Relaxed structures: Pnma Na2S5(110) on P63/mmc MoSe2(0001)

1 cell of Na2S5(110) on 10 of MoSe2(0001), with [001] along [1-100]; the film is strained by +1.8% and −0.1% in the plane and −0.4% along its normal. The learned potential PET-MAD placed the film on the substrate, for up to three pairs of terminations. DFT then relaxed up to 6 Å on each side of the interface, with the rest of the substrate held and the rest of the film rigid, and the same atoms of each slab alone.

The interface (40 Mo, 24 Na, 60 S and 80 Se atoms), relaxed in r2SCAN+rVV10:
204
Lattice="0 5.733 0 -16.5498 0 0 0 0 60.48" pbc="T T F"
Se -14.89 0.955 7.163
Se -11.58 0.955 7.163
Se -8.27 0.955 7.163
Se -4.96 0.955 7.163
Se -1.65 0.955 7.163
Se -16.545 3.822 7.163
Se -13.235 3.822 7.163
Se -9.925 3.822 7.163
Se -6.615 3.822 7.163
Se -3.305 3.822 7.163
Mo -16.547 1.91 8.817
Mo -13.237 1.91 8.817
Mo -9.927 1.91 8.817
Mo -6.617 1.91 8.817
Mo -3.307 1.91 8.817
Mo -14.892 4.777 8.817
Mo -11.582 4.777 8.817
Mo -8.272 4.777 8.817
Mo -4.962 4.777 8.817
Mo -1.652 4.777 8.817
Se -14.892 0.954 10.466
Se -11.582 0.954 10.466
Se -8.273 0.954 10.466
Se -4.963 0.954 10.466
Se -1.653 0.954 10.466
Se -16.547 3.821 10.466
Se -13.237 3.821 10.466
Se -9.928 3.821 10.466
Se -6.617 3.821 10.466
Se -3.308 3.821 10.466
Se -13.24 1.911 13.751
Se -9.93 1.911 13.751
Se -6.62 1.911 13.751
Se -3.31 1.911 13.751
Se 0 1.911 13.751
Se -14.895 4.777 13.751
Se -11.585 4.777 13.751
Se -8.275 4.777 13.751
Se -4.965 4.777 13.751
Se -1.655 4.777 13.751
Mo -14.895 0.956 15.41
Mo -11.585 0.956 15.41
Mo -8.275 0.956 15.41
Mo -4.965 0.956 15.41
Mo -1.655 0.956 15.41
Mo -13.24 3.822 15.41
Mo -9.93 3.822 15.41
Mo -6.62 3.822 15.41
Mo -3.31 3.822 15.41
Mo 0 3.822 15.41
Se -13.24 1.911 17.07
Se -9.93 1.911 17.07
Se -6.62 1.911 17.07
Se -3.31 1.911 17.07
Se 0 1.911 17.07
Se -14.895 4.777 17.07
Se -11.585 4.777 17.07
Se -8.275 4.777 17.07
Se -4.965 4.777 17.07
Se -1.655 4.777 17.07
Se -14.895 0.956 20.314
Se -11.585 0.956 20.314
Se -8.275 0.956 20.314
Se -4.965 0.956 20.314
Se -1.655 0.956 20.314
Se -13.24 3.822 20.314
Se -9.93 3.822 20.314
Se -6.62 3.822 20.314
Se -3.31 3.822 20.314
Se 0 3.822 20.314
Mo -13.24 1.911 21.973
Mo -9.93 1.911 21.973
Mo -6.62 1.911 21.973
Mo -3.31 1.911 21.973
Mo 0 1.911 21.973
Mo -14.895 4.777 21.973
Mo -11.585 4.777 21.973
Mo -8.275 4.777 21.973
Mo -4.965 4.777 21.973
Mo -1.655 4.777 21.973
Se -14.895 0.956 23.633
Se -11.585 0.956 23.633
Se -8.275 0.956 23.633
Se -4.965 0.956 23.633
Se -1.655 0.956 23.633
Se -13.24 3.822 23.633
Se -9.93 3.822 23.633
Se -6.62 3.822 23.633
Se -3.31 3.822 23.633
Se 0 3.822 23.633
Se -16.546 1.905 26.839
Se -1.676 4.77 26.847
Se -13.218 1.898 26.884
Se -9.934 1.899 26.931
Se -6.666 1.907 26.915
Se -3.348 1.909 26.86
Se -14.88 4.76 26.859
Se -11.573 4.761 26.92
Se -8.299 4.764 26.943
Se -5.013 4.764 26.897
Mo -14.895 0.941 28.507
Mo -4.995 0.952 28.536
Mo -1.663 0.958 28.491
Mo -13.25 3.805 28.548
Mo -3.324 3.818 28.521
Mo -0.007 3.819 28.499
Mo -11.592 0.94 28.573
Mo -8.294 0.944 28.597
Mo -9.943 3.799 28.601
Mo -6.642 3.804 28.589
Se -16.544 1.905 30.131
Se -3.317 1.903 30.149
Se -1.656 4.789 30.147
Se -13.271 1.894 30.205
Se -6.627 1.892 30.243
Se -14.919 4.771 30.179
Se -11.616 4.759 30.234
Se -4.961 4.776 30.208
Se -9.954 1.887 30.26
Se -8.291 4.76 30.262
Na -3.275 0.246 32.684
S -1.371 2.786 32.788
S -0.729 0.955 33.487
S -8.613 2.882 33.612
S -4.69 2.573 33.722
S -2.843 3.523 34.028
Na -6.761 4.729 34.572
Na -14.943 1.792 34.803
S -8.591 1.293 34.905
S -10.473 0.377 34.956
S -4.705 0.96 35.03
S -12.624 2.895 35.737
S -0.037 4.075 35.788
Na -1.93 0.65 35.959
Na -9.832 3.604 36.31
S -11.6 1.264 36.473
S -15.554 5.605 36.701
S -1.172 3.115 37.245
S -7.04 3.789 37.179
S -3.04 4.018 37.318
Na -5.012 1.846 37.836
Na -13.119 4.773 37.861
S -6.847 5.385 38.487
S -2.885 5.676 38.532
S -8.686 0.606 38.615
S -14.771 2.574 39.068
Na -0.083 0.222 39.195
S -10.834 3.794 39.155
S -13.825 0.953 39.928
Na -7.96 3.099 39.905
S -9.851 5.365 40.044
S -5.207 2.833 40.548
S -15.953 3.467 40.512
S -1.256 2.506 40.583
Na -11.428 1.886 41.22
Na -3.154 4.744 41.213
S -5.045 1.244 41.845
S -6.905 0.286 41.936
S -1.1 0.927 41.893
S -13.017 4.129 42.38
Na -14.896 0.665 42.534
S -9.029 2.798 42.509
Na -6.209 3.532 43.24
S -12.019 5.692 43.27
S -8.075 1.19 43.378
S -14.163 3.156 43.82
S -3.405 3.826 43.895
S -16.03 4.048 43.951
Na -1.356 1.88 44.556
Na -9.633 4.745 44.554
S -3.232 5.436 45.173
S -15.844 5.676 45.207
S -5.094 0.606 45.29
S -11.18 2.574 45.743
S -7.243 3.794 45.83
Na -13.041 0.222 45.87
S -10.233 0.953 46.603
Na -4.368 3.099 46.58
S -6.259 5.365 46.719
S -1.615 2.833 47.223
S -12.361 3.467 47.187
S -14.214 2.506 47.258
Na -7.89 1.863 47.872
Na -16.098 4.721 47.886
S -14.021 0.876 48.498
S -1.452 1.212 48.49
S -3.312 0.28 48.587
S -5.479 2.757 49.123
S -9.445 4.068 49.17
Na -11.255 0.672 49.361
Na -2.67 3.525 49.862
S -8.477 5.702 49.941
S -4.493 1.197 50.038
S -10.642 3.201 50.638
S -12.557 4.066 50.615
S -16.444 3.878 50.676
Na -14.398 1.858 51.024
Na -6.15 4.701 50.98
S -12.623 5.622 51.914
S -1.662 0.681 51.985
S -16.327 5.464 52.003
S -3.871 3.915 52.444
Na -1.289 3.272 53.029
S -2.971 5.532 53.344

The strained slab of Pnma Na2S5(110) alone (24 Na and 60 S atoms), relaxed in r2SCAN+rVV10:
84
Lattice="0 5.733 0 -16.5498 0 0 0 0 34.56" pbc="T T F"
S -1.605 2.655 6.802
Na -3.263 0.359 7.078
S -0.69 1.048 7.715
S -4.762 2.603 8.137
S -8.526 2.814 8.225
S -2.89 3.545 8.163
Na -6.772 4.766 9.124
Na -14.929 1.831 9.165
S -4.644 0.997 9.45
S -10.446 0.36 9.531
S -8.563 1.274 9.566
S -0.064 4.078 10.118
S -12.639 2.869 10.21
Na -1.874 0.67 10.291
Na -9.834 3.584 10.793
S -11.634 1.249 10.998
S -15.615 5.631 11.037
S -1.222 3.14 11.567
S -3.081 4.067 11.638
S -7.03 3.798 11.673
Na -5.003 1.867 12.259
Na -13.172 4.777 12.265
S -6.87 5.43 12.938
S -2.935 5.678 12.923
S -8.736 0.608 13.005
S -14.821 2.575 13.459
S -10.884 3.796 13.545
Na -0.133 0.224 13.586
S -13.874 0.954 14.319
Na -8.009 3.101 14.295
S -9.9 5.367 14.434
S -5.257 2.834 14.939
S -16.003 3.468 14.902
S -1.306 2.508 14.974
Na -11.478 1.887 15.611
Na -3.204 4.746 15.603
S -5.095 1.245 16.236
S -6.955 0.288 16.326
S -1.15 0.928 16.283
S -13.066 4.13 16.771
Na -14.946 0.666 16.924
S -9.079 2.8 16.9
Na -6.259 3.534 17.631
S -12.069 5.694 17.661
S -8.125 1.191 17.769
S -14.213 3.158 18.21
S -3.454 3.828 18.286
S -16.08 4.05 18.342
Na -1.406 1.882 18.947
Na -9.683 4.747 18.945
S -3.282 5.438 19.564
S -15.893 5.678 19.598
S -5.144 0.608 19.68
S -11.229 2.575 20.134
S -7.293 3.796 20.221
Na -13.091 0.224 20.261
S -10.283 0.954 20.994
Na -4.418 3.101 20.971
S -6.309 5.367 21.11
S -14.264 2.508 21.649
S -1.665 2.834 21.614
S -12.411 3.468 21.578
Na -7.94 1.865 22.262
Na -16.147 4.722 22.277
S -14.071 0.877 22.889
S -1.502 1.213 22.88
S -3.362 0.282 22.978
S -5.529 2.759 23.514
S -9.495 4.069 23.56
Na -11.305 0.674 23.751
Na -2.72 3.527 24.252
S -8.527 5.704 24.332
S -4.543 1.199 24.429
S -10.692 3.203 25.029
S -12.607 4.067 25.006
S -16.494 3.88 25.066
Na -14.448 1.859 25.415
Na -6.2 4.702 25.371
S -12.673 5.624 26.305
S -1.712 0.682 26.375
S -16.377 5.465 26.394
S -3.921 3.917 26.834
Na -1.339 3.273 27.42
S -3.021 5.533 27.735
